Relaxed crystal structures

MgCd4Te5 (I-4m2), relaxed in HSEsol:
{"group": "I-4m2", "cell": {"a": 4.576, "c": 32.29}, "sites": [["Mg", "2a", 0, 0, 0], ["Cd", "4e", 0, 0, 0.1998], ["Cd", "4e", 0, 0, 0.4007], ["Te", "2c", 0, 0.5, 0.25], ["Te", "4f", 0, 0.5, 0.0489], ["Te", "4f", 0, 0.5, 0.6495]]}

CdBe4Te5 (I-4m2), relaxed in HSEsol:
{"group": "I-4m2", "cell": {"a": 4.048, "c": 29.383}, "sites": [["Cd", "2a", 0, 0, 0], ["Be", "4e", 0, 0, 0.2033], ["Be", "4e", 0, 0, 0.3905], ["Te", "2c", 0, 0.5, 0.25], ["Te", "4f", 0, 0.5, 0.0637], ["Te", "4f", 0, 0.5, 0.6564]]}

CdBe4Te5 (I-4), relaxed in HSEsol:
{"group": "I-4", "cell": {"a": 9.089, "c": 5.784}, "sites": [["Cd", "2a", 0, 0, 0], ["Be", "8g", 0.4007, 0.1935, 1.0017], ["Te", "2c", 0, 0.5, 0.25], ["Te", "8g", 0.218, 0.1112, 0.2813]]}

MgCd3S4 (P-43m), relaxed in HSEsol:
{"group": "P-43m", "cell": {"a": 5.77}, "sites": [["Mg", "1a", 0, 0, 0], ["Cd", "3c", 0, 0.5, 0.5], ["S", "4e", 0.2447, 0.2447, 0.2447]]}

Mg3ZnTe4 (I-42m), relaxed in HSEsol:
{"group": "I-42m", "cell": {"a": 6.343, "c": 12.668}, "sites": [["Zn", "2a", 0, 0, 0], ["Mg", "2b", 0, 0, 0.5], ["Mg", "4d", 0, 0.5, 0.25], ["Te", "8i", 0.2404, 0.2404, 0.1211]]}
